Relaxed structures from a DFT study of these cases:
- a Se vacancy with added F near the interface of amorphous HfO2 on monolayer WSe2
- a Se vacancy near the interface of amorphous HfO2 on monolayer WSe2

They can include metastable forms and reference structures, such as a clean host or a free molecule. Learned potentials proposed many of the starting structures, and made any amorphous part.

A periodic cell (FH8Hf50O104Se31W16, charge -4, net moment 1 μB), relaxed in r2SCAN+rVV10:
210
Lattice="13.1978 0 0 0 11.4296 0 0 0 20.1295" pbc="T T T"
Se 5.361 0.635 1.337
Se 7.075 9.216 1.349
Se 8.691 0.611 1.452
Se 3.618 3.453 1.499
Se 6.93 3.464 1.46
Se 10.314 3.482 1.505
Se 5.25 6.363 1.532
Se 8.634 6.357 1.477
Se 2.032 0.596 1.597
Se 11.985 0.624 1.587
Se 0.366 3.492 1.56
Se 11.96 6.341 1.562
Se 2.02 6.355 1.603
Se 0.405 9.213 1.574
Se 10.325 9.184 1.565
Se 3.657 9.273 1.628
W 6.939 11.033 3.004
W 5.182 2.411 3.087
W 8.625 2.518 3.106
W 6.961 5.386 3.111
W 5.489 8.369 3.122
W 2.024 2.535 3.224
W 11.913 2.544 3.224
W 3.638 5.311 3.208
W 0.37 5.38 3.246
W 10.277 5.383 3.172
W 11.978 8.24 3.24
W 8.557 8.282 3.158
W 10.289 11.109 3.188
W 3.838 11.3 3.192
W 2.003 8.258 3.258
W 0.403 11.087 3.276
Se 8.522 0.609 4.741
Se 6.901 3.404 4.701
Se 5.332 6.403 4.748
Se 10.206 3.482 4.833
Se 8.584 6.337 4.806
Se 10.245 9.192 4.845
Se 3.803 9.305 4.819
Se 2.144 0.639 4.907
Se 11.905 0.637 4.897
Se 3.702 3.369 4.892
Se 0.358 3.477 4.906
Se 2.04 6.325 4.892
Se 11.892 6.325 4.894
Se 6.974 9.337 4.886
Se 0.396 9.199 4.954
F 6.004 0.745 6.281
H 3.032 5.924 6.933
H 5.927 6.613 6.986
O 5.481 3.465 7.298
H 8.498 7.142 7.264
H 0.396 0.35 7.484
O 3.549 6.119 7.733
O 0.143 10.876 7.738
O 0.965 2.076 7.778
O 10.962 2.563 7.814
O 6.179 6.329 7.885
Hf 5.99 1.662 7.959
O 8.433 7.759 8.01
O 2.822 9.395 8.218
O 4.032 0.964 8.334
O 8.006 1.379 8.516
O 13.101 5.033 8.542
Hf 12.705 3.143 8.602
O 1.052 7.68 8.559
Hf 5.042 4.704 8.723
O 11.955 8.66 8.935
Hf 2.42 1.907 9.086
O 3.195 3.802 9.143
O 10.704 6.402 9.064
Hf 3.004 7.52 9.11
Hf 0.684 9.667 9.113
O 6.03 11.168 9.064
Hf 9.931 2.053 9.335
Hf 10.035 8.266 9.327
Hf 4.075 10.505 9.304
O 5.016 8.532 9.359
Hf 6.844 7.516 9.461
O 8.784 3.775 9.632
Hf 12.761 6.696 9.579
O 9.896 11.258 9.71
O 5.825 2.988 9.751
O 2.104 11.41 9.821
O 8.147 9.225 9.887
Hf 7.818 11.261 9.909
O 11.854 1.359 10.149
O 0.877 2.959 10.225
O 6.508 5.577 10.194
O 4.052 6.031 10.247
O 11.303 3.644 10.349
Hf 9.936 5.194 10.636
O 1.626 6.252 10.618
O 2.266 9.051 10.643
O 8.838 7.053 10.763
O 13.073 10.578 10.935
Hf 7.291 3.312 11.017
Hf 2.41 4.39 10.981
O 8.371 1.456 11.143
O 3.185 2.116 11.14
O 13.133 8.036 11.217
O 10.522 9.017 11.242
Hf 11.198 11.159 11.275
O 11.6 6.069 11.43
O 4.269 10.769 11.384
O 6.41 7.874 11.6
O 7.062 10.513 11.721
Hf 12.676 2.681 11.765
Hf 5.256 6.089 11.894
Hf 1.715 10.983 11.853
Hf 1.741 7.748 12.147
Hf 8.468 8.777 12.084
O 8.899 4.344 12.16
Hf 4.382 1.298 12.446
O 6.284 1.938 12.366
O 0.917 4.235 12.381
O 3.805 4.665 12.389
O 6.381 4.481 12.505
O 3.839 7.811 12.479
O 11.212 1.331 12.576
Hf 5.3 9.387 12.618
O 0.743 1.233 12.654
Hf 11.72 7.668 12.679
O 9.367 10.666 12.908
Hf 7.638 0.535 13.158
O 1.383 9.485 13.179
O 11.802 3.733 13.313
O 2.945 0.17 13.382
O 9.76 8.072 13.539
O 0.453 7.082 13.6
O 5.591 11.298 13.645
O 7.187 8.954 13.733
O 8.596 2.248 13.842
O 11.961 9.479 13.776
Hf 7.856 4.225 13.941
O 3.67 2.477 14.006
Hf 0.052 5.047 14.114
O 7.989 6.228 14.126
O 5.25 6.308 14.075
Hf 10.575 2.406 14.201
O 11.448 6.202 14.171
Hf 4.26 4.363 14.427
Hf 1.847 1.519 14.477
O 2.664 5.613 14.552
O 4.832 9.004 14.627
O 0.656 3.104 14.816
Hf 10.246 9.978 14.8
O 7.664 0.043 15.141
O 10.617 0.563 15.052
O 6.214 3.854 15.054
Hf 6.653 7.562 15.119
O 9.613 4.272 15.152
Hf 9.758 6.487 15.19
Hf 3.529 7.298 15.234
Hf 0.359 9.328 15.151
O 1.154 11.252 15.45
Hf 5.597 10.754 15.601
O 2.2 8.675 15.754
O 10.181 8.305 16.008
O 11.47 2.617 16.084
O 13.153 5.143 16.122
O 11.945 10.139 16.249
O 5.198 7.127 16.423
O 2.247 2.092 16.477
O 4.185 3.994 16.525
O 7.943 6.839 16.473
O 13.137 7.828 16.628
O 6.673 9.375 16.595
O 6.019 1.146 16.709
O 3.962 11.107 16.792
O 8.078 2.878 16.861
Hf 0.213 3.205 16.892
O 9.537 10.662 16.876
Hf 11.397 0.583 17.028
Hf 8.209 0.795 17.021
O 2.961 6.545 17.027
Hf 6.145 3.387 17.064
O 10.19 5.836 17.125
Hf 10.068 3.733 17.252
Hf 1.91 0.131 17.408
O 0.041 1.183 17.591
Hf 12.397 6.15 17.827
Hf 1.717 7.96 17.805
O 9.925 1.663 17.896
Hf 10.632 9.012 17.876
O 6.431 5.125 18.027
Hf 3.164 3.126 18.101
O 11.883 4.113 18.129
Hf 4.714 6.441 18.234
O 1.405 9.9 18.228
O 1.366 3.766 18.367
Hf 8.125 6.405 18.366
Hf 5.017 0.523 18.504
O 7.274 0.034 18.597
O 8.815 8.392 18.595
Hf 6.981 9.412 18.626
O 5.169 2.613 18.655
O 3.058 1.137 18.784
O 0.803 6.578 18.844
O 11.387 7.539 18.819
O 11.35 10.737 18.761
O 8.968 4.544 18.909
O 6.426 7.463 18.892
O 3.585 8.017 18.932
O 3.565 4.975 19.115
O 5.149 10.046 19.055
H 4.045 8.856 19.201
H 2.662 5.307 19.296
H 8.493 3.991 19.552
H 11.819 10.922 19.587

A periodic cell (FH8Hf50O104Se31W16, charge +1), relaxed in r2SCAN+rVV10:
210
Lattice="13.1978 0 0 0 11.4296 0 0 0 20.1295" pbc="T T T"
Se 5.36 0.663 1.397
Se 8.686 0.617 1.52
Se 6.982 3.492 1.502
Se 7.05 9.26 1.536
Se 2.078 0.605 1.621
Se 11.983 0.647 1.595
Se 0.434 3.505 1.593
Se 3.718 3.469 1.573
Se 10.357 3.495 1.553
Se 2.068 6.356 1.608
Se 5.333 6.365 1.556
Se 8.68 6.389 1.561
Se 11.99 6.363 1.593
Se 0.434 9.222 1.625
Se 10.352 9.213 1.581
Se 3.681 9.285 1.612
W 5.363 2.436 3.146
W 6.927 11.193 3.13
W 8.648 2.543 3.168
W 3.727 5.384 3.244
W 7.009 5.394 3.183
W 10.328 5.394 3.223
W 5.369 8.315 3.184
W 8.671 8.31 3.229
W 10.326 11.105 3.241
W 3.879 11.224 3.228
W 2.087 2.515 3.252
W 11.989 2.553 3.26
W 0.407 5.416 3.267
W 2.08 8.234 3.284
W 11.987 8.263 3.275
W 0.389 11.138 3.301
Se 8.586 0.654 4.829
Se 6.983 3.438 4.805
Se 5.383 6.382 4.829
Se 2.172 0.628 4.913
Se 11.941 0.665 4.944
Se 3.788 3.399 4.881
Se 0.437 3.5 4.923
Se 10.273 3.489 4.88
Se 2.085 6.329 4.924
Se 11.947 6.34 4.937
Se 8.644 6.358 4.852
Se 0.433 9.213 4.947
Se 10.305 9.223 4.928
Se 3.79 9.304 4.883
Se 6.974 9.333 4.851
F 5.983 0.847 6.159
H 5.718 6.732 7.092
O 5.454 3.478 7.238
H 2.699 5.555 7.428
H 8.49 6.983 7.37
H 0.376 0.357 7.545
O 0.137 10.847 7.646
O 0.927 2.098 7.75
O 3.482 6.069 7.673
O 10.979 2.511 7.809
O 6.087 6.341 7.894
Hf 5.963 1.66 7.951
O 8.39 7.721 7.985
O 2.84 9.387 8.137
O 3.992 0.974 8.266
O 13.093 5.061 8.44
O 7.989 1.348 8.451
O 1.035 7.69 8.529
Hf 12.678 3.185 8.63
Hf 5.008 4.685 8.735
O 11.927 8.658 8.892
O 10.67 6.409 9.013
O 6.001 11.169 8.995
Hf 2.391 1.909 9.072
O 3.149 3.817 9.126
Hf 2.998 7.539 9.096
Hf 0.637 9.663 9.103
Hf 9.905 2.02 9.338
Hf 9.998 8.277 9.314
O 4.995 8.537 9.326
Hf 4.052 10.504 9.266
Hf 12.726 6.704 9.543
Hf 6.816 7.499 9.481
O 8.773 3.753 9.587
O 5.804 2.949 9.686
O 9.872 11.21 9.717
O 8.099 9.209 9.84
O 2.066 11.403 9.761
Hf 7.797 11.244 9.876
O 0.831 2.944 10.232
O 6.498 5.514 10.182
O 4.057 6.052 10.214
O 11.738 1.36 10.276
O 11.309 3.674 10.32
Hf 9.906 5.194 10.588
O 1.609 6.252 10.591
O 2.257 9.045 10.579
O 8.792 7.047 10.727
O 13.053 10.598 10.911
Hf 7.266 3.324 10.983
Hf 2.347 4.385 10.994
O 8.376 1.457 11.09
O 3.148 2.089 11.107
O 13.11 8.049 11.172
O 10.485 8.987 11.217
O 4.237 10.773 11.347
Hf 11.157 11.118 11.344
O 11.565 6.091 11.382
O 6.37 7.858 11.575
O 7.052 10.502 11.687
Hf 12.621 2.673 11.81
Hf 1.704 11.045 11.806
Hf 5.218 6.073 11.881
O 8.852 4.349 12.105
Hf 1.707 7.761 12.104
Hf 8.434 8.758 12.066
O 6.28 1.919 12.291
Hf 4.379 1.3 12.411
O 0.866 4.256 12.39
O 3.745 4.685 12.384
O 3.797 7.814 12.448
O 6.319 4.449 12.509
Hf 11.685 7.668 12.643
Hf 5.251 9.379 12.582
O 11.253 1.25 12.749
O 0.752 1.269 12.654
O 9.362 10.674 12.874
Hf 7.633 0.532 13.111
O 1.359 9.532 13.136
O 2.941 0.184 13.357
O 11.78 3.721 13.363
O 9.731 8.065 13.51
O 0.439 7.123 13.597
O 11.898 9.551 13.644
O 5.59 11.306 13.604
O 7.125 8.941 13.701
O 8.555 2.253 13.804
Hf 7.845 4.228 13.9
O 3.686 2.488 13.981
Hf 0.037 5.066 14.145
O 7.979 6.231 14.078
O 5.211 6.314 14.051
O 11.441 6.21 14.152
Hf 10.527 2.401 14.257
Hf 4.274 4.37 14.418
Hf 1.871 1.553 14.453
O 2.66 5.598 14.602
O 4.765 9.008 14.611
Hf 10.224 10.027 14.774
O 0.691 3.151 14.856
Hf 0.344 9.438 15.005
O 6.236 3.881 15.066
O 9.597 4.265 15.149
Hf 6.622 7.528 15.059
O 7.698 11.34 15.102
Hf 9.746 6.492 15.151
O 10.206 0.65 15.316
Hf 3.469 7.299 15.252
O 1.217 11.253 15.43
Hf 5.625 10.73 15.528
O 2.008 8.585 15.789
O 10.16 8.345 15.941
O 11.935 10.302 16.02
O 11.503 2.593 16.111
O 13.131 5.198 16.183
O 7.933 6.838 16.422
O 5.171 7.111 16.396
O 2.29 2.075 16.48
O 4.218 3.998 16.532
O 6.065 1.133 16.62
O 6.673 9.327 16.553
O 4.008 11.058 16.794
Hf 8.319 0.764 16.917
O 8.132 2.849 16.888
Hf 0.233 3.222 16.907
O 12.838 8.002 16.913
Hf 6.193 3.379 17.048
Hf 11.402 0.564 17.141
O 10.182 5.841 17.118
O 2.931 6.597 17.087
O 9.62 10.584 17.184
Hf 10.089 3.716 17.261
Hf 1.947 0.139 17.396
O 0.089 1.18 17.603
Hf 1.654 8.001 17.849
Hf 10.834 8.883 17.791
O 9.972 1.674 18.003
O 6.45 5.12 18.041
Hf 12.36 6.114 17.95
Hf 3.212 3.106 18.072
O 11.888 4.087 18.195
Hf 4.734 6.463 18.207
Hf 8.176 6.413 18.29
O 1.395 9.951 18.339
Hf 5.085 0.483 18.389
O 1.418 3.756 18.389
O 7.308 0.033 18.516
Hf 7.093 9.405 18.487
O 5.224 2.563 18.649
O 8.869 8.347 18.604
O 11.765 10.527 18.713
O 3.115 1.112 18.787
O 8.996 4.554 18.948
O 0.801 6.606 18.935
O 6.456 7.481 18.901
H 12.722 10.399 18.871
O 11.256 7.396 18.996
O 3.594 8.049 18.981
O 3.615 4.969 19.15
H 4.114 8.885 19.146
O 5.273 10.063 19.143
H 2.687 5.282 19.191
H 8.4 3.949 19.409

A periodic cell (FH8Hf50O104Se31W16, charge -4, net moment 1 μB), relaxed in r2SCAN+rVV10:
210
Lattice="13.1978 0 0 0 11.4296 0 0 0 20.1295" pbc="T T T"
Se 5.323 0.606 1.296
Se 8.765 0.64 1.369
Se 8.666 6.38 1.371
Se 1.987 0.615 1.541
Se 0.401 3.509 1.546
Se 6.956 3.465 1.48
Se 10.351 3.512 1.49
Se 5.293 6.308 1.54
Se 7.032 9.249 1.466
Se 10.342 9.206 1.538
Se 11.998 0.64 1.571
Se 3.685 3.437 1.562
Se 11.977 6.343 1.564
Se 2.039 6.366 1.576
Se 0.408 9.202 1.58
Se 3.635 9.271 1.58
W 7.044 11.294 2.97
W 5.224 2.268 3.146
W 8.695 2.483 3.081
W 7.101 5.442 3.111
W 8.655 8.208 3.129
W 5.338 8.299 3.122
W 3.734 11.292 3.132
W 2.018 2.507 3.217
W 11.951 2.562 3.208
W 3.63 5.343 3.211
W 0.418 5.395 3.239
W 10.237 5.433 3.157
W 11.959 8.249 3.225
W 2.046 8.262 3.249
W 10.293 11.14 3.171
W 0.408 11.099 3.259
Se 6.955 3.401 4.68
Se 6.982 9.377 4.689
Se 8.575 0.66 4.797
Se 10.237 3.505 4.807
Se 5.377 6.347 4.752
Se 10.256 9.215 4.835
Se 3.779 9.342 4.816
Se 2.123 0.639 4.911
Se 11.919 0.653 4.88
Se 3.726 3.354 4.862
Se 0.383 3.488 4.898
Se 2.055 6.346 4.915
Se 11.906 6.327 4.871
Se 8.626 6.372 4.876
Se 0.397 9.194 4.921
F 6.002 0.709 6.295
H 3.05 5.931 6.932
H 5.939 6.606 6.997
O 5.48 3.462 7.297
H 8.5 7.161 7.268
H 0.398 0.342 7.479
O 3.557 6.117 7.741
O 0.148 10.866 7.729
O 0.964 2.074 7.78
O 10.96 2.56 7.817
O 6.187 6.324 7.896
Hf 5.992 1.658 7.956
O 8.428 7.778 8.017
O 2.828 9.389 8.219
O 4.031 0.961 8.335
O 8.005 1.374 8.521
O 13.096 5.029 8.547
Hf 12.702 3.137 8.607
O 1.05 7.676 8.563
Hf 5.044 4.698 8.729
O 11.953 8.659 8.939
Hf 2.42 1.903 9.089
O 3.196 3.798 9.148
O 10.699 6.403 9.07
Hf 3.004 7.517 9.117
Hf 0.683 9.663 9.114
O 6.028 11.167 9.073
Hf 9.928 2.05 9.337
Hf 10.032 8.268 9.337
Hf 4.075 10.503 9.31
O 5.019 8.529 9.366
Hf 6.846 7.513 9.473
O 8.781 3.77 9.637
Hf 12.757 6.694 9.583
O 9.893 11.254 9.714
O 5.826 2.982 9.752
O 2.102 11.404 9.821
O 8.144 9.226 9.904
Hf 7.815 11.261 9.92
O 11.854 1.355 10.147
O 0.876 2.955 10.228
O 6.508 5.571 10.204
O 4.053 6.029 10.252
O 11.299 3.639 10.353
Hf 9.932 5.191 10.64
O 1.625 6.248 10.62
O 2.264 9.045 10.645
O 8.834 7.051 10.769
O 13.073 10.574 10.934
Hf 7.288 3.309 11.023
Hf 2.407 4.387 10.983
O 8.368 1.454 11.149
O 3.183 2.108 11.142
O 13.129 8.03 11.222
O 10.52 9.014 11.252
Hf 11.198 11.157 11.277
O 11.597 6.064 11.434
O 4.263 10.763 11.39
O 6.408 7.871 11.613
O 7.055 10.51 11.733
Hf 12.672 2.678 11.767
Hf 5.254 6.085 11.9
Hf 1.715 10.979 11.854
Hf 8.464 8.777 12.095
O 8.894 4.343 12.165
Hf 1.737 7.744 12.152
O 6.281 1.933 12.372
O 0.913 4.231 12.384
O 3.802 4.659 12.39
Hf 4.379 1.292 12.451
O 6.376 4.476 12.514
O 3.835 7.807 12.489
O 11.208 1.329 12.575
Hf 5.296 9.384 12.628
O 0.739 1.228 12.654
Hf 11.714 7.662 12.685
O 9.361 10.662 12.917
Hf 7.633 0.53 13.17
O 1.381 9.481 13.18
O 11.796 3.729 13.314
O 2.941 0.166 13.386
O 9.756 8.069 13.549
O 0.448 7.077 13.604
O 7.184 8.953 13.747
O 5.585 11.294 13.655
O 8.595 2.243 13.846
O 11.961 9.473 13.778
Hf 7.854 4.219 13.948
O 3.665 2.473 14.009
Hf 0.045 5.043 14.116
O 7.983 6.221 14.141
O 5.247 6.302 14.081
Hf 10.573 2.4 14.204
O 11.441 6.199 14.178
Hf 4.257 4.358 14.428
Hf 1.841 1.515 14.479
O 2.66 5.606 14.551
O 4.832 8.999 14.637
O 0.647 3.098 14.818
Hf 10.249 9.971 14.805
O 10.626 0.556 15.046
O 6.21 3.844 15.057
Hf 6.651 7.558 15.131
O 7.656 0.04 15.153
O 9.609 4.268 15.161
Hf 9.751 6.484 15.203
Hf 3.526 7.291 15.236
Hf 0.356 9.321 15.154
O 1.151 11.248 15.452
Hf 5.59 10.749 15.612
O 2.202 8.672 15.756
O 10.186 8.302 16.02
O 11.464 2.611 16.089
O 13.146 5.138 16.123
O 11.947 10.134 16.252
O 5.191 7.122 16.427
O 2.243 2.089 16.476
O 4.183 3.998 16.527
O 7.944 6.859 16.488
O 13.143 7.818 16.622
O 6.657 9.378 16.628
O 6.016 1.139 16.723
O 3.954 11.106 16.794
O 8.072 2.863 16.858
Hf 0.206 3.202 16.895
O 9.538 10.663 16.872
Hf 11.393 0.579 17.026
Hf 8.201 0.784 17.038
O 2.952 6.531 17.026
Hf 6.144 3.382 17.066
O 10.179 5.83 17.138
Hf 10.059 3.726 17.259
Hf 1.905 0.126 17.409
O 0.037 1.178 17.594
Hf 12.389 6.15 17.825
Hf 1.713 7.952 17.804
O 9.919 1.655 17.9
Hf 10.606 9.015 17.891
O 6.429 5.122 18.025
Hf 3.158 3.123 18.096
O 11.877 4.111 18.13
Hf 4.704 6.425 18.232
O 1.406 9.894 18.233
O 1.361 3.765 18.367
Hf 8.119 6.397 18.387
Hf 5.01 0.527 18.51
O 7.266 0.02 18.619
O 8.794 8.409 18.617
O 5.159 2.615 18.653
Hf 6.949 9.399 18.658
O 3.05 1.138 18.784
O 0.794 6.575 18.845
O 11.381 7.543 18.815
O 11.344 10.738 18.764
O 8.947 4.521 18.904
O 6.408 7.451 18.906
O 3.583 8.008 18.923
O 3.561 4.96 19.131
O 5.118 10.045 19.066
H 4.047 8.854 19.172
H 2.658 5.292 19.311
H 8.473 3.976 19.557
H 11.844 10.916 19.573

A periodic cell (FH8Hf50O104Se31W16, charge -4, net moment 1 μB), relaxed in r2SCAN+rVV10:
210
Lattice="13.1978 0 0 0 11.4296 0 0 0 20.1295" pbc="T T T"
Se 5.226 0.72 1.317
Se 6.952 3.53 1.408
Se 10.264 3.444 1.542
Se 3.521 3.469 1.525
Se 5.196 6.368 1.528
Se 8.579 6.373 1.492
Se 8.479 0.538 1.649
Se 11.87 0.606 1.618
Se 0.303 3.442 1.601
Se 1.93 6.338 1.599
Se 11.881 6.324 1.584
Se 0.294 9.191 1.631
Se 10.247 9.217 1.607
Se 6.947 9.276 1.59
Se 1.997 0.529 1.706
Se 3.533 9.281 1.659
W 5.298 2.542 2.994
W 8.537 2.568 3.144
W 6.909 5.396 3.126
W 3.587 5.355 3.205
W 10.2 5.365 3.195
W 8.605 8.217 3.215
W 5.249 8.273 3.197
W 6.546 11.179 3.247
W 1.962 2.507 3.263
W 11.852 2.5 3.277
W 0.301 5.354 3.263
W 1.908 8.209 3.287
W 11.854 8.217 3.276
W 0.26 11.066 3.332
W 10.231 11.095 3.289
W 3.905 11.184 3.277
Se 8.389 0.636 4.838
Se 3.709 3.374 4.824
Se 6.872 3.439 4.756
Se 5.269 6.341 4.799
Se 8.528 6.3 4.847
Se 2.081 0.573 4.913
Se 0.309 3.457 4.936
Se 10.147 3.47 4.867
Se 1.965 6.284 4.92
Se 11.823 6.29 4.918
Se 3.624 9.196 4.915
Se 6.916 9.199 4.874
Se 10.19 9.178 4.934
F 5.274 0.108 5
Se 11.828 0.634 4.999
Se 0.29 9.15 4.973
H 3.066 5.899 6.94
H 5.955 6.655 7.006
H 8.519 7.181 7.25
O 5.511 3.466 7.305
H 0.457 0.369 7.459
O 3.599 6.124 7.721
O 0.2 10.895 7.709
O 1.011 2.094 7.76
O 10.997 2.577 7.804
O 6.223 6.338 7.886
O 8.455 7.804 7.991
Hf 6.027 1.785 8.163
O 2.878 9.407 8.197
O 4.096 0.978 8.282
O 8.032 1.393 8.5
O 13.136 5.048 8.529
O 1.089 7.7 8.531
Hf 12.742 3.157 8.585
Hf 5.072 4.744 8.739
O 11.995 8.705 8.917
O 10.745 6.453 9.026
O 6.089 11.176 9
Hf 2.462 1.908 9.068
O 3.25 3.801 9.135
Hf 3.033 7.54 9.098
Hf 0.721 9.687 9.094
Hf 9.968 2.073 9.333
Hf 10.069 8.312 9.303
Hf 4.132 10.504 9.287
O 5.063 8.545 9.354
Hf 6.899 7.52 9.471
O 8.829 3.786 9.62
Hf 12.789 6.723 9.556
O 9.923 11.255 9.688
O 5.878 2.935 9.763
O 2.158 11.414 9.791
O 8.174 9.245 9.885
Hf 7.863 11.273 9.923
O 11.88 1.355 10.132
O 0.915 2.953 10.204
O 6.527 5.565 10.192
O 4.081 6.046 10.214
O 11.346 3.643 10.329
Hf 9.975 5.212 10.587
O 1.656 6.265 10.592
O 2.301 9.052 10.618
O 8.85 7.069 10.702
O 13.121 10.593 10.912
Hf 2.416 4.4 10.961
O 8.431 1.464 11.146
O 3.228 2.107 11.114
Hf 7.4 3.375 11.142
O 13.166 8.05 11.199
O 10.55 9.018 11.225
Hf 11.24 11.158 11.258
O 11.653 6.076 11.382
O 4.301 10.774 11.366
O 6.446 7.882 11.602
O 7.081 10.519 11.714
Hf 12.704 2.676 11.75
Hf 1.767 10.987 11.835
Hf 5.256 6.12 11.889
Hf 1.765 7.753 12.134
Hf 8.492 8.768 12.082
O 8.982 4.473 12.158
Hf 4.409 1.304 12.447
O 6.306 1.91 12.364
O 0.934 4.234 12.362
O 3.779 4.707 12.374
O 6.316 4.536 12.536
O 3.864 7.832 12.46
O 0.791 1.235 12.629
O 11.268 1.309 12.57
Hf 5.329 9.401 12.623
Hf 11.744 7.651 12.658
O 9.385 10.648 12.908
Hf 7.66 0.525 13.17
O 1.412 9.488 13.159
O 11.827 3.726 13.288
O 2.978 0.159 13.381
O 9.788 8.041 13.503
O 0.477 7.078 13.582
O 7.217 8.962 13.743
O 11.986 9.466 13.748
O 5.61 11.292 13.653
O 8.67 2.184 13.866
Hf 7.85 4.135 13.895
O 3.675 2.488 13.987
Hf 0.072 5.04 14.102
O 7.978 6.215 14.105
O 11.47 6.189 14.149
O 5.24 6.328 14.079
Hf 10.629 2.389 14.209
Hf 4.289 4.369 14.401
Hf 1.865 1.512 14.466
O 2.68 5.616 14.557
O 4.859 9.002 14.63
O 0.661 3.086 14.803
Hf 10.281 9.959 14.778
O 10.675 0.532 15.044
O 6.207 3.8 15.054
O 9.655 4.231 15.146
Hf 9.751 6.44 15.148
Hf 6.672 7.528 15.088
Hf 0.378 9.317 15.132
O 7.673 0.036 15.162
Hf 3.545 7.298 15.243
O 1.166 11.245 15.44
Hf 5.613 10.746 15.614
O 2.22 8.687 15.758
O 10.166 8.284 15.975
O 11.496 2.591 16.097
O 13.172 5.126 16.109
O 11.96 10.103 16.23
O 5.22 7.128 16.425
O 2.257 2.082 16.469
O 4.188 4.004 16.518
O 7.954 6.84 16.469
O 13.164 7.809 16.602
O 6.029 1.139 16.73
O 6.667 9.394 16.662
O 3.975 11.094 16.807
O 8.086 2.869 16.892
Hf 0.224 3.193 16.887
O 9.562 10.663 16.895
Hf 11.412 0.557 17.027
Hf 8.215 0.785 17.046
O 2.969 6.55 17.033
Hf 6.15 3.384 17.056
O 10.205 5.827 17.096
Hf 10.078 3.726 17.23
Hf 1.922 0.121 17.401
O 0.057 1.161 17.595
Hf 12.4 6.144 17.799
Hf 1.717 7.962 17.804
Hf 10.605 8.989 17.844
O 9.944 1.645 17.893
O 6.435 5.126 18.029
Hf 3.171 3.126 18.087
O 11.895 4.113 18.117
Hf 4.718 6.441 18.226
O 1.386 9.901 18.243
O 1.373 3.76 18.366
Hf 8.119 6.408 18.354
Hf 5.017 0.527 18.515
O 7.282 0.026 18.632
O 8.799 8.401 18.627
O 5.166 2.615 18.655
Hf 6.956 9.411 18.67
O 3.055 1.137 18.781
O 0.797 6.581 18.836
O 11.389 7.535 18.796
O 11.404 10.681 18.763
O 8.994 4.565 18.903
O 6.421 7.456 18.925
O 3.587 8.018 18.941
O 3.578 4.971 19.118
O 5.134 10.056 19.116
H 4.048 8.858 19.207
H 2.674 5.298 19.297
H 12.178 10.651 19.34
H 8.521 3.999 19.532
